Relaxed crystal structures

As3Se2 (R-3m), relaxed in rev-vdW-DF2:
{"group": "R-3m", "cell": {"a": 3.729, "c": 27.707}, "sites": [["As", "3a", 0, 0, 0], ["As", "6c", 0, 0, 0.191], ["Se", "6c", 0, 0, 0.3914]]}

Ta2CAs2 (R-3m), relaxed in rev-vdW-DF2:
{"group": "R-3m", "cell": {"a": 3.367, "c": 24.402}, "sites": [["C", "3a", 0, 0, 0], ["Ta", "6c", 0, 0, 0.2865], ["As", "6c", 0, 0, 0.4506]]}

MgAs2Br2 (R-3m), relaxed in rev-vdW-DF2:
{"group": "R-3m", "cell": {"a": 3.721, "c": 33.304}, "sites": [["Mg", "3a", 0, 0, 0], ["As", "6c", 0, 0, 0.1871], ["Br", "6c", 0, 0, 0.3801]]}

ZnAs2Br2 (R-3m), relaxed in rev-vdW-DF2:
{"group": "R-3m", "cell": {"a": 3.684, "c": 32.868}, "sites": [["Zn", "3a", 0, 0, 0], ["As", "6c", 0, 0, 0.1875], ["Br", "6c", 0, 0, 0.3795]]}

ZnAs2Cl2 (R-3m), relaxed in rev-vdW-DF2:
{"group": "R-3m", "cell": {"a": 3.584, "c": 32.068}, "sites": [["Zn", "3a", 0, 0, 0], ["As", "6c", 0, 0, 0.1884], ["Cl", "6c", 0, 0, 0.3759]]}

CdAs2Cl2 (R-3m), relaxed in rev-vdW-DF2:
{"group": "R-3m", "cell": {"a": 3.716, "c": 32.028}, "sites": [["Cd", "3a", 0, 0, 0], ["As", "6c", 0, 0, 0.1879], ["Cl", "6c", 0, 0, 0.3809]]}

SnAs2S2 (R-3m), relaxed in rev-vdW-DF2:
{"group": "R-3m", "cell": {"a": 3.709, "c": 28.855}, "sites": [["Sn", "3a", 0, 0, 0], ["As", "6c", 0, 0, 0.1899], ["S", "6c", 0, 0, 0.3851]]}

MgAs2I2 (R-3m), relaxed in rev-vdW-DF2:
{"group": "R-3m", "cell": {"a": 3.9, "c": 34.457}, "sites": [["Mg", "3a", 0, 0, 0], ["As", "6c", 0, 0, 0.1475], ["I", "6c", 0, 0, 0.2819]]}

ZnAs2Cl2 (P-3m1), relaxed in rev-vdW-DF2:
{"group": "P-3m1", "cell": {"a": 3.593, "c": 20.861}, "sites": [["Cl", "2d", "1/3", "2/3", 0.0731], ["Zn", "2c", 0, 0, 0.1383], ["Cl", "2d", "1/3", "2/3", 0.7963], ["As", "2c", 0, 0, 0.3591], ["As", "2d", "1/3", "2/3", 0.5743]]}

ZnAs2Cl2 (P2/m), relaxed in rev-vdW-DF2:
{"group": "P2/m", "cell": {"a": 6.342, "b": 3.635, "c": 11.017, "beta": 91.18}, "sites": [["Zn", "2m", 0.8063, 0, 0.0824], ["Cl", "2m", 0.1604, 0, 0.1271], ["Cl", "2n", 0.6313, 0.5, 0.1528], ["As", "2m", 0.8326, 0, 0.4367], ["As", "2n", 0.33, 0.5, 0.4382]]}
